Relaxed point defects in CaCoRuSi2 (Cmme)

Each is one defect in a periodic cell, named by the atoms that it adds and removes. Nearby atoms may have rearranged, and its site needn't be the most stable one. Unless it was free, the lattice is the bulk crystal's, which may come from another functional.

One Ca vacancy (Ca11Co12Ru12Si24), relaxed in r2SCAN:
59
Lattice="9.7856 0 0 -4.8928 -8.5925 0 0 0 -11.3502" pbc="T T T"
Co -2.444 -8.586 -11.335
Co 2.444 -8.586 -11.335
Co -2.444 -5.734 -11.335
Co 2.444 -5.734 -11.335
Co 2.446 -2.864 -11.336
Co 7.339 -2.864 -11.336
Si -1.314 -7.16 -9.989
Si 1.314 -7.16 -9.989
Si 3.597 -4.31 -9.988
Si 6.189 -4.31 -9.988
Si 1.296 -1.418 -9.988
Si 8.489 -1.418 -9.988
Ca 0 -4.3 -9.92
Ca 4.893 -1.428 -9.92
Ru -2.458 -8.581 -8.529
Ru 2.458 -8.581 -8.529
Ru -2.458 -5.74 -8.529
Ru 2.458 -5.74 -8.529
Ru 2.446 -2.864 -8.529
Ru 7.339 -2.864 -8.529
Si -3.599 -7.16 -7.057
Ca 0 -7.16 -7.101
Si 3.599 -7.16 -7.057
Si -1.335 -4.31 -7.05
Si 1.335 -4.31 -7.05
Ca 4.893 -4.29 -7.098
Ca 0 -1.439 -7.098
Si 3.558 -1.418 -7.05
Si 6.228 -1.418 -7.05
Co -2.458 -8.582 -5.677
Co 2.458 -8.582 -5.677
Co -2.458 -5.739 -5.677
Co 2.458 -5.739 -5.677
Co 2.446 -2.864 -5.679
Co 7.339 -2.864 -5.679
Si -1.322 -7.16 -4.311
Si 1.322 -7.16 -4.311
Ca 4.893 -7.16 -4.252
Ca 0 -4.303 -4.262
Si 3.57 -4.297 -4.313
Si 6.216 -4.297 -4.313
Si 1.323 -1.432 -4.313
Ca 4.893 -1.425 -4.262
Si 8.462 -1.432 -4.313
Ru -2.457 -8.584 -2.828
Ru 2.457 -8.584 -2.828
Ru -2.457 -5.736 -2.828
Ru 2.457 -5.736 -2.828
Ru 2.446 -2.864 -2.836
Ru 7.339 -2.864 -2.836
Ca 0 -7.16 -1.425
Si -1.332 -4.301 -1.355
Si 1.332 -4.301 -1.355
Ca 4.893 -4.295 -1.415
Ca 0 -1.433 -1.415
Si 3.561 -1.427 -1.355
Si 6.224 -1.427 -1.355
Si -3.597 -7.16 -1.328
Si 3.597 -7.16 -1.328

One Co vacancy (Ca12Co11Ru12Si24), relaxed in r2SCAN:
59
Lattice="9.7856 0 0 -4.8928 -8.5925 0 0 0 -11.3502" pbc="T T T"
Si 1.314 -7.175 -9.999
Si -1.481 -7.149 -10.037
Si 3.594 -4.341 -9.982
Si 6.192 -4.251 -9.982
Si 1.481 -1.444 -10.037
Si 8.471 -1.418 -9.999
Ca 4.925 -7.176 -9.937
Ca 0 -4.296 -9.931
Ca 4.86 -1.417 -9.937
Ru -2.479 -5.717 -8.507
Ru 2.433 -5.741 -8.512
Ru 2.479 -2.876 -8.507
Ru 7.352 -2.851 -8.512
Ru 2.446 0 -8.488
Ru 7.339 0 -8.518
Ca -0.009 -7.157 -7.109
Ca 4.893 -4.296 -7.087
Ca 0.009 -1.436 -7.109
Si -3.596 -7.157 -7.021
Si 3.576 -7.163 -7.037
Si -1.318 -4.293 -7.039
Si 1.318 -4.299 -7.039
Si 3.596 -1.436 -7.021
Si 6.209 -1.43 -7.037
Co -2.446 -5.725 -5.675
Co 2.446 -5.732 -5.675
Co 2.446 -2.867 -5.675
Co 7.339 -2.861 -5.675
Co 2.446 0 -5.675
Co 7.339 0 -5.675
Si -1.297 -7.157 -4.329
Si 1.316 -7.163 -4.314
Ca 0 -4.296 -4.263
Si 3.574 -4.299 -4.312
Si 6.211 -4.293 -4.312
Si 1.297 -1.436 -4.329
Si 8.469 -1.43 -4.314
Ca 4.902 -7.157 -4.241
Ca 4.884 -1.436 -4.241
Ru 2.446 0 -2.863
Ru -2.414 -5.717 -2.844
Ru 2.46 -5.741 -2.838
Ru 2.414 -2.876 -2.844
Ru 7.326 -2.851 -2.838
Ru 7.339 0 -2.832
Ca -0.033 -7.176 -1.414
Si 3.579 -7.175 -1.351
Si -1.299 -4.251 -1.368
Si 1.299 -4.341 -1.368
Ca 4.893 -4.296 -1.419
Ca 0.033 -1.417 -1.414
Si 6.207 -1.418 -1.351
Si -3.412 -7.149 -1.314
Si 3.412 -1.444 -1.314
Co 2.446 -5.762 0
Co -2.446 -5.617 0
Co 2.446 -2.975 0
Co 7.339 -2.831 0
Co 7.339 0 0

One Ru vacancy (Ca12Co12Ru11Si24), relaxed in r2SCAN:
59
Lattice="9.7856 0 0 -4.8928 -8.5925 0 0 0 -11.3502" pbc="T T T"
Co -2.464 -5.744 -11.344
Co 2.441 -5.726 -11.337
Co 7.345 -2.867 -11.337
Co 2.464 -2.848 -11.344
Co 7.339 0 -11.34
Si -1.393 -7.199 -9.991
Si 1.302 -7.164 -9.978
Si 3.589 -4.296 -9.984
Si 6.196 -4.297 -9.984
Si 1.393 -1.394 -9.991
Si 8.484 -1.428 -9.978
Ca 4.927 -7.17 -9.923
Ca 0 -4.296 -9.936
Ca 4.859 -1.422 -9.923
Ru -2.446 -5.76 -8.513
Ru 2.446 -5.724 -8.513
Ru 7.339 -2.868 -8.513
Ru 2.446 -2.832 -8.513
Ru 7.339 0 -8.513
Ca -0.034 -7.17 -7.102
Ca 4.893 -4.296 -7.089
Ca 0.034 -1.422 -7.102
Si -3.5 -7.199 -7.034
Si 3.591 -7.164 -7.047
Si -1.304 -4.297 -7.041
Si 1.304 -4.296 -7.041
Si 3.5 -1.394 -7.034
Si 6.195 -1.428 -7.047
Co -2.429 -5.744 -5.681
Co 2.452 -5.726 -5.688
Co 7.333 -2.867 -5.688
Co 2.429 -2.848 -5.681
Co 7.339 0 -5.686
Co 2.446 0 -5.631
Si -1.289 -7.158 -4.293
Si 1.326 -7.156 -4.317
Ca 4.882 -7.158 -4.264
Ca 0 -4.296 -4.25
Si 3.57 -4.291 -4.321
Si 6.215 -4.302 -4.321
Si 1.289 -1.434 -4.293
Ca 4.903 -1.435 -4.264
Si 8.46 -1.436 -4.317
Ru -2.446 -5.732 -2.838
Ru 2.446 -5.722 -2.838
Ru 2.446 -2.86 -2.838
Ru 7.339 -2.871 -2.838
Ru 2.446 0 -2.838
Ru 7.339 0 -2.838
Si -3.603 -7.158 -1.382
Ca 0.011 -7.158 -1.411
Si 3.567 -7.156 -1.358
Si -1.322 -4.302 -1.355
Si 1.322 -4.291 -1.355
Ca 4.893 -4.296 -1.425
Ca -0.011 -1.435 -1.411
Si 3.603 -1.434 -1.382
Si 6.219 -1.436 -1.358
Co 2.446 0 -0.044

One Si vacancy (Ca12Co12Ru12Si23, net moment 2.8 μB), relaxed in r2SCAN:
59
Lattice="9.7856 0 0 -4.8928 -8.5925 0 0 0 -11.3502" pbc="T T T"
Co -2.479 -5.674 -11.255
Co 2.439 -2.862 -11.338
Co 7.332 -2.867 -11.338
Co 2.414 -0.054 -11.255
Si 1.459 -7.16 -9.986
Si 3.585 -4.274 -9.983
Si 6.154 -4.252 -9.959
Si 1.261 -1.476 -9.959
Si 8.478 -1.455 -9.983
Ca 4.856 -7.16 -9.93
Ca 0.014 -4.336 -9.923
Ca 4.907 -1.393 -9.923
Ru -2.428 -8.477 -8.635
Ru -2.428 -5.843 -8.635
Ru 2.474 -5.713 -8.496
Ru 7.346 -2.89 -8.507
Ru 2.453 -2.838 -8.507
Ru 7.367 -0.016 -8.496
Ca 0.03 -7.16 -7.115
Si -1.326 -4.357 -7.078
Ca 4.911 -4.302 -7.092
Ca 0.018 -1.426 -7.092
Si 3.567 -1.371 -7.078
Si -3.598 -7.16 -7.033
Si 3.591 -7.16 -7.021
Si 1.324 -4.283 -7.033
Si 6.217 -1.445 -7.033
Co -2.436 -8.572 -5.69
Co -2.436 -5.748 -5.69
Co 2.454 -5.723 -5.673
Co 7.352 -2.89 -5.688
Co 2.46 -2.839 -5.688
Co 7.347 -0.005 -5.673
Si -1.286 -7.16 -4.321
Si 1.324 -7.16 -4.308
Ca 0.01 -4.294 -4.265
Si 3.578 -4.289 -4.314
Si 6.225 -4.311 -4.318
Si 1.332 -1.417 -4.318
Ca 4.903 -1.434 -4.265
Si 8.47 -1.439 -4.314
Ca 4.899 -7.16 -4.24
Ru -2.42 -8.585 -2.832
Ru -2.42 -5.736 -2.832
Ru 2.453 -5.724 -2.834
Ru 2.453 -2.852 -2.838
Ru 7.346 -2.876 -2.838
Ru 7.346 -0.004 -2.834
Ca -0.01 -7.16 -1.369
Si 3.588 -7.16 -1.364
Si 1.328 -4.289 -1.362
Ca 4.898 -4.302 -1.423
Ca 0.005 -1.426 -1.423
Si 6.221 -1.44 -1.362
Si -3.513 -7.16 -1.324
Si -1.321 -4.295 -1.344
Si 3.571 -1.433 -1.344
Co 2.473 -5.713 -0.002
Co 7.366 -0.015 -0.002
